Relaxed structures from a DFT study of Rh on Si's site paired with one Si vacancy in Rh2Si (Pnma)

They can include metastable forms and reference structures, such as a clean host or a free molecule. Learned potentials proposed many of the starting structures, and made any amorphous part.

A periodic cell (Rh65Si30), relaxed in r2SCAN:
95
Lattice="-10.9202 0 0 -5.4601 -7.8453 -7.3621 5.4601 -7.8453 7.3621" pbc="T T T"
Rh -13.499 -8.822 -5.951
Rh -8.058 -8.841 -5.91
Rh -10.768 -8.814 -5.137
Rh -5.322 -8.847 -5.118
Si -12.086 -10.817 -4.465
Si -6.709 -10.797 -4.468
Si -6.699 -6.904 -4.457
Si -12.127 -6.843 -4.476
Rh -9.095 -10.777 -4.178
Rh -3.552 -10.807 -4.234
Rh -3.564 -6.899 -4.223
Rh -9.051 -6.846 -4.186
Rh -12.751 -8.845 -3.215
Rh -7.34 -8.839 -3.154
Rh -12.83 -4.873 -3.193
Rh -7.295 -4.924 -3.119
Si -4.221 -8.86 -2.931
Si -9.716 -8.795 -2.891
Si -9.671 -4.876 -2.889
Si -4.304 -4.911 -2.937
Rh -5.588 -10.811 -2.271
Rh -5.58 -6.885 -2.254
Rh -11.076 -6.839 -2.266
Rh -11.069 -2.933 -2.288
Rh -11.055 -10.769 -2.23
Rh -5.583 -3 -2.083
Rh -2.873 -6.907 -1.58
Rh -2.889 -10.771 -1.485
Rh -2.883 -2.935 -1.453
Rh -8.344 -10.783 -1.396
Rh -8.316 -6.859 -1.389
Rh -8.332 -2.945 -1.416
Si -1.541 -12.751 -0.794
Si -6.931 -12.732 -0.778
Si -6.97 -8.845 -0.791
Si -1.601 -8.792 -0.788
Si -6.902 -4.93 -0.767
Si -1.601 -4.891 -0.785
Si -6.951 -0.98 -0.765
Si -1.531 -0.995 -0.809
Rh -10.091 -12.751 -0.518
Rh -4.555 -12.731 -0.506
Rh -4.594 -8.876 -0.549
Rh -10.109 -8.797 -0.517
Rh -4.491 -5.003 -0.493
Rh -10.11 -4.903 -0.53
Rh -10.076 -0.991 -0.496
Rh -4.575 -0.954 -0.52
Rh -0.945 -10.733 0.415
Rh -6.277 -14.689 0.528
Rh -0.92 -14.732 0.504
Rh -6.282 -10.786 0.511
Rh -6.224 -6.915 0.476
Rh -0.987 -6.841 0.459
Rh -6.296 -2.958 0.532
Rh -0.865 -2.928 0.5
Si -9.448 -14.715 0.776
Si -3.903 -14.683 0.793
Si -9.488 -10.766 0.787
Si -3.89 -10.753 0.815
Si -9.478 -6.848 0.789
Si -9.419 -2.966 0.777
Si -3.949 -2.933 0.766
Rh -3.614 -7.102 0.939
Rh -8.043 -12.728 1.413
Rh -8.044 -8.835 1.403
Rh -8.032 -4.938 1.388
Rh -2.551 -12.698 1.453
Rh -2.565 -4.777 1.504
Rh 0.169 -12.91 2.178
Rh 0.151 -8.631 2.209
Rh -5.285 -4.953 2.225
Rh 0.145 -4.914 2.24
Rh -5.31 -12.723 2.261
Rh -5.287 -8.822 2.272
Rh -1.059 -10.757 2.847
Si -6.748 -10.774 2.854
Si -6.631 -6.882 2.874
Si -1.321 -6.83 2.861
Rh -3.562 -10.764 3.193
Rh 1.749 -10.783 3.158
Rh 1.92 -6.831 3.152
Rh -3.649 -6.883 3.358
Rh -7.381 -8.836 4.172
Rh -1.819 -8.808 4.236
Rh -7.283 -4.909 4.181
Rh -1.897 -4.903 4.221
Si 1.137 -8.825 4.428
Si -4.212 -8.859 4.525
Si -4.279 -4.889 4.486
Si 1.253 -4.902 4.454
Rh -0.123 -6.835 5.103
Rh -5.658 -6.896 5.166
Rh 2.581 -6.858 5.896
Rh -2.847 -6.869 5.985

A periodic cell (Rh65Si30), relaxed in r2SCAN:
95
Lattice="-10.9202 0 0 -5.4601 -7.8453 -7.3621 5.4601 -7.8453 7.3621" pbc="T T T"
Rh -13.516 -8.826 -5.962
Rh -8.061 -8.826 -5.906
Rh -10.772 -8.826 -5.132
Rh -5.344 -8.826 -5.12
Si -12.152 -10.799 -4.464
Si -12.152 -6.853 -4.464
Si -6.671 -10.792 -4.435
Si -6.671 -6.86 -4.435
Rh -9.028 -10.816 -4.198
Rh -3.601 -10.776 -4.224
Rh -3.602 -6.876 -4.224
Rh -9.027 -6.836 -4.199
Rh -12.788 -8.826 -3.209
Rh -12.83 -4.891 -3.175
Rh -7.322 -8.826 -3.144
Rh -7.294 -4.852 -3.11
Si -9.695 -8.826 -2.973
Si -4.234 -8.826 -2.898
Si -9.69 -4.89 -2.894
Si -4.3 -4.906 -2.924
Rh -11.059 -10.804 -2.276
Rh -11.059 -6.847 -2.276
Rh -11.09 -2.919 -2.261
Rh -5.586 -10.787 -2.232
Rh -5.586 -6.865 -2.232
Rh -5.585 -2.934 -2.106
Rh -2.881 -10.773 -1.472
Rh -2.881 -6.879 -1.472
Rh -2.886 -2.96 -1.451
Rh -8.3 -2.834 -1.452
Rh -8.297 -10.833 -1.438
Rh -8.297 -6.818 -1.438
Si -1.466 -8.826 -0.862
Si -1.534 -12.75 -0.797
Si -6.965 -8.826 -0.776
Si -1.534 -4.902 -0.797
Si -6.929 -0.981 -0.804
Si -1.564 -0.98 -0.798
Si -6.944 -12.752 -0.748
Si -6.943 -4.9 -0.748
Rh -9.987 -8.826 -0.626
Rh -10.075 -12.777 -0.538
Rh -4.553 -12.71 -0.485
Rh -4.587 -8.826 -0.5
Rh -10.076 -4.875 -0.538
Rh -4.553 -4.942 -0.485
Rh -10.115 -0.981 -0.496
Rh -4.55 -0.98 -0.508
Rh -0.865 -10.766 0.434
Rh -0.866 -6.886 0.434
Rh -6.296 -14.7 0.533
Rh -0.917 -14.705 0.515
Rh -6.291 -10.779 0.535
Rh -6.29 -6.872 0.535
Rh -6.296 -2.951 0.533
Rh -0.918 -2.947 0.515
Si -9.408 -10.815 0.747
Si -9.408 -6.837 0.747
Si -9.444 -14.71 0.768
Si -3.907 -14.673 0.793
Si -3.907 -10.769 0.81
Si -3.906 -6.883 0.81
Si -3.906 -2.979 0.792
Si -9.445 -2.942 0.768
Rh -8.054 -12.742 1.428
Rh -7.995 -8.826 1.432
Rh -2.526 -8.826 1.407
Rh -8.054 -4.91 1.428
Rh -2.563 -12.68 1.473
Rh -2.563 -4.972 1.474
Rh 0.336 -8.826 1.97
Rh 0.123 -12.793 2.216
Rh 0.123 -4.859 2.216
Rh -5.331 -12.742 2.266
Rh -5.323 -8.826 2.285
Rh -5.331 -4.909 2.266
Si -6.725 -10.77 2.903
Si -6.725 -6.882 2.903
Rh -1.174 -10.538 2.964
Rh -1.174 -7.114 2.964
Rh -3.627 -10.753 3.239
Rh 1.785 -10.799 3.168
Rh -3.627 -6.899 3.24
Rh 1.785 -6.853 3.168
Rh -7.437 -8.826 4.194
Rh -7.37 -4.915 4.187
Si 1.035 -8.826 4.344
Rh -1.834 -4.955 4.252
Si 1.16 -4.901 4.438
Si -4.131 -8.826 4.536
Si -4.23 -4.916 4.468
Rh -5.63 -6.888 5.101
Rh -0.125 -6.873 5.256
Rh -2.839 -6.973 5.91
Rh 2.574 -6.846 5.911

A periodic cell (Rh65Si30), relaxed in r2SCAN:
95
Lattice="-10.9202 0 0 -5.4601 -7.8453 -7.3621 5.4601 -7.8453 7.3621" pbc="T T T"
Rh -13.5 -8.81 -6.011
Rh -8.033 -8.839 -5.862
Rh -10.78 -8.827 -5.155
Rh -5.332 -8.821 -5.119
Si -12.117 -10.803 -4.457
Si -12.128 -6.854 -4.481
Si -6.686 -10.787 -4.449
Si -6.685 -6.87 -4.445
Rh -9.065 -10.808 -4.188
Rh -3.577 -10.76 -4.243
Rh -3.569 -6.904 -4.228
Rh -9.048 -6.84 -4.199
Rh -12.75 -8.825 -3.201
Rh -12.809 -4.888 -3.192
Rh -7.343 -8.83 -3.141
Rh -7.345 -4.893 -3.123
Si -9.729 -8.818 -2.985
Si -4.25 -4.97 -2.955
Si -4.207 -8.829 -2.878
Si -9.729 -4.881 -2.896
Rh -11.062 -6.839 -2.264
Rh -11.096 -2.879 -2.299
Rh -11.051 -10.806 -2.248
Rh -5.581 -10.773 -2.236
Rh -5.583 -6.878 -2.236
Rh -5.575 -3.235 -2.021
Rh -2.862 -10.755 -1.484
Rh -2.859 -6.899 -1.47
Rh -2.901 -3.006 -1.45
Rh -8.282 -2.801 -1.453
Rh -8.306 -10.821 -1.423
Rh -8.302 -6.833 -1.443
Si -1.539 -12.753 -0.786
Si -6.941 -8.834 -0.779
Si -1.484 -8.812 -0.808
Si -1.532 -4.877 -0.805
Si -1.611 -0.997 -0.833
Si -6.919 -12.715 -0.743
Si -6.94 -4.947 -0.72
Rh -10.084 -12.793 -0.551
Rh -10.007 -8.816 -0.634
Rh -4.558 -8.826 -0.467
Rh -10.071 -4.85 -0.539
Rh -10.135 -0.97 -0.516
Rh -4.506 -12.67 -0.449
Rh -4.508 -5.016 -0.431
Rh -4.488 -0.981 -0.44
Rh -6.26 -14.691 0.517
Rh -0.945 -14.731 0.49
Rh -0.878 -10.782 0.451
Rh -0.905 -6.81 0.467
Rh -6.3 -2.959 0.54
Rh -0.899 -2.929 0.509
Rh -6.278 -10.754 0.555
Rh -6.303 -6.907 0.553
Si -9.432 -10.816 0.746
Si -9.415 -6.82 0.721
Si -9.418 -2.916 0.747
Si -9.46 -14.714 0.768
Si -3.872 -14.68 0.775
Si -3.878 -10.737 0.837
Si -3.915 -2.975 0.791
Si -3.911 -6.932 0.867
Rh -8.051 -12.735 1.415
Rh -8.046 -8.83 1.427
Rh -8.063 -4.928 1.438
Rh -2.566 -12.695 1.491
Rh -2.498 -8.846 1.472
Rh -2.581 -4.91 1.487
Rh 0.224 -8.722 1.894
Rh 0.13 -12.844 2.198
Rh 0.104 -4.887 2.232
Rh -5.331 -12.729 2.261
Rh -5.319 -4.947 2.28
Rh -5.342 -8.805 2.412
Si -6.778 -10.751 2.893
Si -6.794 -6.911 2.904
Si -1.068 -6.994 3.013
Rh 1.721 -10.779 3.147
Rh -1.08 -10.558 3.051
Rh -3.58 -10.778 3.241
Rh -3.434 -6.924 3.213
Rh 1.749 -6.866 3.159
Rh -7.61 -8.85 4.194
Rh -7.331 -4.913 4.182
Rh -1.887 -4.887 4.221
Rh 0.351 -8.85 4.386
Si 1.25 -4.828 4.444
Si -4.01 -8.822 4.544
Si -4.241 -4.956 4.455
Rh -5.597 -6.929 5.026
Rh -0.139 -6.588 5.237
Rh -2.825 -6.981 5.937
Rh 2.575 -6.825 5.886
Si -1.354 -8.821 6.442
